Relaxed structures: Pm-3m Ca3BiN(100) on R-3m MgCN2(01-12)

2 cells of Ca3BiN(100) on 3 of MgCN2(01-12), with [001] along [01-1-1]; the film is strained by +3.8% and −0.3% in the plane and −0.6% along its normal. The learned potential PET-MAD placed the film on the substrate, for up to three pairs of terminations. DFT then relaxed up to 6 Å on each side of the interface, with the rest of the substrate held and the rest of the film rigid, and the same atoms of each slab alone.

The interface (10 Bi, 21 C, 30 Ca, 21 Mg and 52 N atoms), relaxed in r2SCAN+rVV10:
134
Lattice="0 5.0642 0 -9.7286 0 0 0 0 56" pbc="T T F"
N -8.109 2.479 6.761
N -4.866 2.479 6.761
N -1.623 2.479 6.761
C -8.107 1.314 7.087
C -4.864 1.314 7.087
C -1.621 1.314 7.087
Mg -6.487 3.781 7.2
Mg -3.244 3.781 7.2
Mg -0.001 3.781 7.2
N -8.108 0.133 7.454
N -4.865 0.133 7.454
N -1.622 0.133 7.454
N -6.487 3.556 9.333
N -3.244 3.556 9.333
N -0.001 3.556 9.333
C -6.487 2.411 9.746
C -3.244 2.411 9.746
C -0.001 2.411 9.746
Mg -8.108 4.945 9.695
Mg -4.866 4.945 9.695
Mg -1.623 4.945 9.695
N -6.486 1.263 10.159
N -3.244 1.263 10.159
N -0.001 1.263 10.159
N -8.107 4.582 11.878
N -4.864 4.582 11.878
N -1.621 4.582 11.878
Mg -6.486 0.911 12.331
Mg -3.243 0.911 12.331
Mg 0 0.911 12.331
C -8.107 3.443 12.331
C -4.864 3.443 12.331
C -1.621 3.443 12.331
N -8.107 2.304 12.784
N -4.864 2.304 12.784
N -1.621 2.304 12.784
N -6.486 0.556 14.487
N -3.243 0.556 14.487
N 0 0.556 14.487
Mg -8.107 1.949 14.94
Mg -4.864 1.949 14.94
Mg -1.621 1.949 14.94
C -6.486 4.481 14.94
C -3.243 4.481 14.94
C 0 4.481 14.94
N -6.486 3.343 15.393
N -3.243 3.343 15.393
N 0 3.343 15.393
N -8.107 1.594 17.097
N -4.864 1.594 17.097
N -1.621 1.594 17.097
C -8.107 0.456 17.55
C -4.864 0.456 17.55
C -1.621 0.456 17.55
Mg -6.486 2.988 17.55
Mg -3.243 2.988 17.55
Mg 0 2.988 17.55
N -8.107 4.381 18.003
N -4.864 4.381 18.003
N -1.621 4.381 18.003
N -9.725 2.673 19.707
N -6.488 2.668 19.733
N -3.25 2.622 19.762
C -9.722 1.524 20.121
C -6.473 1.511 20.114
Mg -8.126 4.042 20.15
C -3.263 1.479 20.22
Mg -4.827 4.019 20.2
Mg -1.647 4.053 20.174
N -6.46 0.35 20.495
N -9.722 0.377 20.537
N -3.275 0.346 20.67
N -1.52 3.757 22.311
N -8.114 3.809 22.423
Mg -6.531 0.148 22.538
N -4.992 3.692 22.557
Mg -9.715 0.144 22.672
C -1.539 2.598 22.713
C -8.101 2.621 22.768
C -4.973 2.518 22.945
N -8.091 1.45 23.075
Mg -3.122 4.974 23.132
N -1.587 1.463 23.15
N -4.927 1.364 23.346
N -3.075 4.591 25.184
Ca -2.65 2.169 25.306
Ca -5.185 4.767 25.368
Bi -5.452 2.181 27.484
Ca -2.622 4.671 27.525
Bi -0.449 2.148 27.68
Ca -8.009 4.688 27.692
Ca -2.947 2.152 29.948
Ca -5.342 4.688 29.88
Ca -7.797 2.155 30
N -7.811 4.686 29.96
N -2.939 4.686 29.97
Ca -0.529 4.686 30.077
Bi -5.375 2.154 32.397
Bi -0.51 2.154 32.397
Ca -7.807 4.686 32.397
Ca -2.943 4.686 32.397
Ca -7.807 2.154 34.821
Ca -2.943 2.154 34.821
N -7.807 4.686 34.821
Ca -5.375 4.686 34.821
N -2.943 4.686 34.821
Ca -0.51 4.686 34.821
Bi -5.375 2.154 37.245
Bi -0.51 2.154 37.245
Ca -7.807 4.686 37.245
Ca -2.943 4.686 37.245
Ca -7.807 2.154 39.67
Ca -2.943 2.154 39.67
N -7.807 4.686 39.67
Ca -5.375 4.686 39.67
N -2.943 4.686 39.67
Ca -0.51 4.686 39.67
Bi -5.375 2.154 42.094
Bi -0.51 2.154 42.094
Ca -7.807 4.686 42.094
Ca -2.943 4.686 42.094
Ca -5.396 4.684 44.403
Ca -7.819 2.154 44.528
Ca -2.925 2.155 44.5
N -7.816 4.684 44.475
N -2.934 4.685 44.533
Ca -0.479 4.685 44.607
Bi -5.315 2.153 46.764
Ca -3.146 4.686 46.811
Ca -7.462 4.68 46.953
Bi -0.594 2.153 47.096
Ca -7.402 2.14 49.237
N -7.872 4.697 49.21
Ca -0.238 4.684 49.205

The strained slab of Pm-3m Ca3BiN(100) alone (10 Bi, 30 Ca and 10 N atoms), relaxed in r2SCAN+rVV10:
50
Lattice="0 5.0642 0 -9.7286 0 0 0 0 38.4" pbc="T T F"
Ca -2.589 2.07 7.206
N -3.073 4.797 7.244
Ca -5.163 4.698 7.3
Bi -5.484 2.168 9.371
Ca -2.628 4.66 9.494
Ca -8.031 4.681 9.642
Bi -0.468 2.144 9.66
Ca -5.366 4.682 11.835
Ca -2.964 2.145 11.913
N -7.826 4.684 11.918
N -2.97 4.682 11.947
Ca -7.825 2.15 11.954
Ca -0.551 4.682 12.035
Bi -5.401 2.15 14.355
Bi -0.536 2.15 14.355
Ca -7.833 4.682 14.355
Ca -2.968 4.682 14.355
Ca -7.833 2.15 16.779
Ca -2.968 2.15 16.779
N -7.833 4.682 16.779
Ca -5.401 4.682 16.779
N -2.968 4.682 16.779
Ca -0.536 4.682 16.779
Bi -5.401 2.15 19.204
Bi -0.536 2.15 19.204
Ca -7.833 4.682 19.204
Ca -2.968 4.682 19.204
Ca -7.833 2.15 21.628
Ca -2.968 2.15 21.628
N -7.833 4.682 21.628
Ca -5.401 4.682 21.628
N -2.968 4.682 21.628
Ca -0.536 4.682 21.628
Bi -5.401 2.15 24.052
Bi -0.536 2.15 24.052
Ca -7.833 4.682 24.052
Ca -2.968 4.682 24.052
N -7.842 4.68 26.434
Ca -5.421 4.68 26.361
Ca -7.845 2.15 26.486
Ca -2.951 2.151 26.458
N -2.96 4.681 26.492
Ca -0.504 4.681 26.566
Bi -5.341 2.148 28.723
Ca -3.172 4.682 28.77
Ca -7.488 4.676 28.911
Bi -0.62 2.148 29.054
Ca -7.428 2.136 31.195
N -7.898 4.693 31.168
Ca -0.264 4.68 31.164

The interface (10 Bi, 21 C, 30 Ca, 21 Mg and 52 N atoms), relaxed in r2SCAN+rVV10:
134
Lattice="0 5.0642 0 -9.7286 0 0 0 0 56" pbc="T T F"
N -8.109 2.479 6.539
N -4.866 2.479 6.539
N -1.623 2.479 6.539
C -8.107 1.314 6.865
C -4.864 1.314 6.865
C -1.621 1.314 6.865
Mg -6.487 3.781 6.979
Mg -3.244 3.781 6.979
Mg -0.001 3.781 6.979
N -8.108 0.133 7.233
N -4.865 0.133 7.233
N -1.622 0.133 7.233
N -6.487 3.556 9.111
N -3.244 3.556 9.111
N -0.001 3.556 9.111
C -6.487 2.411 9.524
C -3.244 2.411 9.524
C -0.001 2.411 9.524
Mg -8.108 4.945 9.474
Mg -4.866 4.945 9.474
Mg -1.623 4.945 9.474
N -6.486 1.263 9.937
N -3.244 1.263 9.937
N -0.001 1.263 9.937
N -8.107 4.582 11.656
N -4.864 4.582 11.656
N -1.621 4.582 11.656
Mg -6.486 0.911 12.109
Mg -3.243 0.911 12.109
Mg 0 0.911 12.109
C -8.107 3.443 12.109
C -4.864 3.443 12.109
C -1.621 3.443 12.109
N -8.107 2.304 12.562
N -4.864 2.304 12.562
N -1.621 2.304 12.562
N -6.486 0.556 14.265
N -3.243 0.556 14.265
N 0 0.556 14.265
Mg -8.107 1.949 14.718
Mg -4.864 1.949 14.718
Mg -1.621 1.949 14.718
C -6.486 4.481 14.718
C -3.243 4.481 14.718
C 0 4.481 14.718
N -6.486 3.343 15.172
N -3.243 3.343 15.172
N 0 3.343 15.172
N -8.107 1.594 16.875
N -4.864 1.594 16.875
N -1.621 1.594 16.875
C -8.107 0.456 17.328
C -4.864 0.456 17.328
C -1.621 0.456 17.328
Mg -6.486 2.988 17.328
Mg -3.243 2.988 17.328
Mg 0 2.988 17.328
N -8.107 4.381 17.781
N -4.864 4.381 17.781
N -1.621 4.381 17.781
N -6.479 2.64 19.494
N -3.244 2.637 19.518
N -0.015 2.649 19.494
C -6.457 1.494 19.911
C -0.017 1.51 19.945
Mg -8.142 4.045 19.924
Mg -4.858 4.008 19.933
C -3.271 1.497 19.957
Mg -1.609 4.035 20.005
N -6.437 0.344 20.328
N -3.299 0.356 20.396
N -0.016 0.375 20.393
N -8.106 3.737 22.037
N -1.656 3.758 22.21
N -4.865 3.672 22.298
Mg -6.515 0.025 22.404
Mg -3.234 0.097 22.511
C -8.055 2.583 22.451
C -1.664 2.581 22.594
Mg -0.01 0.071 22.678
C -4.908 2.525 22.745
N -7.999 1.444 22.879
N -1.673 1.422 22.944
N -4.967 1.381 23.193
Ca -6.891 1.769 25.214
Bi -8.882 4.284 25.462
Ca -9.229 1.768 27.462
N -6.479 1.775 27.57
Ca -1.634 4.3 27.643
Ca -6.736 4.306 27.746
Ca -4.12 1.771 27.852
N -1.809 1.77 27.858
Ca -6.671 1.774 30.095
Ca -1.675 1.771 30.141
Bi -4.189 4.304 30.065
Bi -9.033 4.305 30.158
Ca -9.041 1.773 32.535
N -6.609 1.773 32.535
Ca -4.176 1.773 32.535
N -1.744 1.773 32.535
Ca -6.609 4.305 32.535
Ca -1.744 4.305 32.535
Ca -6.609 1.773 34.96
Ca -1.744 1.773 34.96
Bi -9.041 4.305 34.96
Bi -4.176 4.305 34.96
Ca -9.041 1.773 37.384
N -6.609 1.773 37.384
Ca -4.176 1.773 37.384
N -1.744 1.773 37.384
Ca -6.609 4.305 37.384
Ca -1.744 4.305 37.384
Ca -6.609 1.773 39.808
Ca -1.744 1.773 39.808
Bi -9.041 4.305 39.808
Bi -4.176 4.305 39.808
Ca -9.041 1.773 42.232
N -6.609 1.773 42.232
Ca -4.176 1.773 42.232
N -1.744 1.773 42.232
Ca -6.609 4.305 42.232
Ca -1.744 4.305 42.232
Ca -6.516 1.769 44.642
Bi -4.183 4.303 44.601
Ca -1.826 1.772 44.665
Bi -9.05 4.305 44.668
Ca -8.979 1.771 46.826
N -6.67 1.763 46.948
Ca -1.861 4.306 47.007
N -1.589 1.771 47.155
Ca -6.498 4.308 47.247
Ca -4.371 1.772 47.34
Ca -1.986 1.776 49.41
Bi -3.901 4.303 49.448

The strained slab of Pm-3m Ca3BiN(100) alone (10 Bi, 30 Ca and 10 N atoms), relaxed in r2SCAN+rVV10:
50
Lattice="0 5.0642 0 -9.7286 0 0 0 0 38.4" pbc="T T F"
Ca -6.914 1.778 7.145
Bi -8.825 4.31 7.139
Ca -9.264 1.778 9.234
N -6.487 1.777 9.405
Ca -1.633 4.311 9.394
Ca -6.757 4.31 9.585
Ca -4.135 1.778 9.733
N -1.826 1.776 9.652
Ca -6.707 1.778 11.926
Bi -4.202 4.31 11.894
Ca -1.671 1.778 11.95
Bi -9.059 4.31 11.968
Ca -9.062 1.779 14.351
N -6.63 1.779 14.351
Ca -4.198 1.779 14.351
N -1.765 1.779 14.351
Ca -6.63 4.311 14.351
Ca -1.765 4.311 14.351
Ca -6.63 1.779 16.776
Ca -1.765 1.779 16.776
Bi -9.062 4.311 16.776
Bi -4.198 4.311 16.776
Ca -9.062 1.779 19.2
N -6.63 1.779 19.2
Ca -4.198 1.779 19.2
N -1.765 1.779 19.2
Ca -6.63 4.311 19.2
Ca -1.765 4.311 19.2
Ca -6.63 1.779 21.624
Ca -1.765 1.779 21.624
Bi -9.062 4.311 21.624
Bi -4.198 4.311 21.624
Ca -9.062 1.779 24.048
N -6.63 1.779 24.048
Ca -4.198 1.779 24.048
N -1.765 1.779 24.048
Ca -6.63 4.311 24.048
Ca -1.765 4.311 24.048
Bi -4.205 4.308 26.417
Ca -6.537 1.774 26.457
Ca -1.847 1.777 26.481
Bi -9.071 4.31 26.484
Ca -9 1.776 28.642
N -6.691 1.769 28.764
Ca -1.882 4.311 28.822
N -1.61 1.777 28.971
Ca -6.519 4.314 29.063
Ca -4.392 1.777 29.156
Ca -2.007 1.781 31.226
Bi -3.922 4.309 31.264
